Relaxed structures: La2Rh4Si4ON

In La2Rh4Si4ON, every Rh atom was replaced by Al, Ga, Pd or Ir. Each began in the structure of La2Rh4Si4ON, and the atoms and the lattice relaxed within its symmetry.

La2Rh4Si4ON (P4/mmm), relaxed in PBEsol (VASP):
{"group": "P4/mmm", "cell": {"a": 4.016, "c": 11.682}, "sites": [["La", "1a", 0, 0, 0], ["La", "1d", 0.5, 0.5, 0.5], ["N", "1b", 0, 0, 0.5], ["O", "1c", 0.5, 0.5, 0], ["Rh", "4i", 0, 0.5, 0.2474], ["Si", "2g", 0, 0, 0.3523], ["Si", "2h", 0.5, 0.5, 0.1501]]}

La2Rh4Si4ON (P4/mmm), relaxed in r2SCAN (VASP):
{"group": "P4/mmm", "cell": {"a": 4.049, "c": 11.668}, "sites": [["La", "1a", 0, 0, 0], ["La", "1d", 0.5, 0.5, 0.5], ["N", "1b", 0, 0, 0.5], ["O", "1c", 0.5, 0.5, 0], ["Rh", "4i", 0, 0.5, 0.2472], ["Si", "2g", 0, 0, 0.3521], ["Si", "2h", 0.5, 0.5, 0.1503]]}

La2Al4Si4ON (P4/mmm), unstable to distortion according to a learned potential, relaxed in r2SCAN (VASP) (doubtful: it relaxed to a cell whose proportions differ from the given one's by over 8%):
{"group": "P4/mmm", "cell": {"a": 4.098, "c": 12.62}, "sites": [["Al", "4i", 0, 0.5, 0.2505], ["La", "1a", 0, 0, 0], ["La", "1d", 0.5, 0.5, 0.5], ["N", "1b", 0, 0, 0.5], ["O", "1c", 0.5, 0.5, 0], ["Si", "2g", 0, 0, 0.3639], ["Si", "2h", 0.5, 0.5, 0.1404]]}

La2Ga4Si4ON (P4/mmm), unstable to distortion according to a learned potential, relaxed in r2SCAN (VASP):
{"group": "P4/mmm", "cell": {"a": 4.509, "c": 10.869}, "sites": [["Ga", "4i", 0, 0.5, 0.2462], ["La", "1a", 0, 0, 0], ["La", "1d", 0.5, 0.5, 0.5], ["N", "1b", 0, 0, 0.5], ["O", "1c", 0.5, 0.5, 0], ["Si", "2g", 0, 0, 0.3447], ["Si", "2h", 0.5, 0.5, 0.1559]]}

La2Pd4Si4ON (P4/mmm), unstable to distortion according to a learned potential, relaxed in r2SCAN (VASP):
{"group": "P4/mmm", "cell": {"a": 4.074, "c": 11.946}, "sites": [["La", "1a", 0, 0, 0], ["La", "1d", 0.5, 0.5, 0.5], ["N", "1b", 0, 0, 0.5], ["O", "1c", 0.5, 0.5, 0], ["Pd", "4i", 0, 0.5, 0.2485], ["Si", "2g", 0, 0, 0.3568], ["Si", "2h", 0.5, 0.5, 0.1456]]}

La2Ir4Si4ON (P4/mmm), unstable to distortion according to a learned potential, relaxed in r2SCAN (VASP):
{"group": "P4/mmm", "cell": {"a": 4.079, "c": 11.611}, "sites": [["Ir", "4i", 0, 0.5, 0.2466], ["La", "1a", 0, 0, 0], ["La", "1d", 0.5, 0.5, 0.5], ["N", "1b", 0, 0, 0.5], ["O", "1c", 0.5, 0.5, 0], ["Si", "2g", 0, 0, 0.3525], ["Si", "2h", 0.5, 0.5, 0.1489]]}

La2Al4Si4ON (P4/mmm), held on the lattice of La2Rh4Si4ON, relaxed in PBEsol (VASP):
{"group": "P4/mmm", "cell": {"a": 4.016, "c": 11.682}, "sites": [["Al", "4i", 0, 0.5, 0.2483], ["La", "1a", 0, 0, 0], ["La", "1d", 0.5, 0.5, 0.5], ["N", "1b", 0, 0, 0.5], ["O", "1c", 0.5, 0.5, 0], ["Si", "2g", 0, 0, 0.3579], ["Si", "2h", 0.5, 0.5, 0.1427]]}

La2Al4Si4ON (P4/mmm), held on the lattice of La2Rh4Si4ON, relaxed in r2SCAN (VASP):
{"group": "P4/mmm", "cell": {"a": 4.049, "c": 11.668}, "sites": [["Al", "4i", 0, 0.5, 0.248], ["La", "1a", 0, 0, 0], ["La", "1d", 0.5, 0.5, 0.5], ["N", "1b", 0, 0, 0.5], ["O", "1c", 0.5, 0.5, 0], ["Si", "2g", 0, 0, 0.3574], ["Si", "2h", 0.5, 0.5, 0.1432]]}
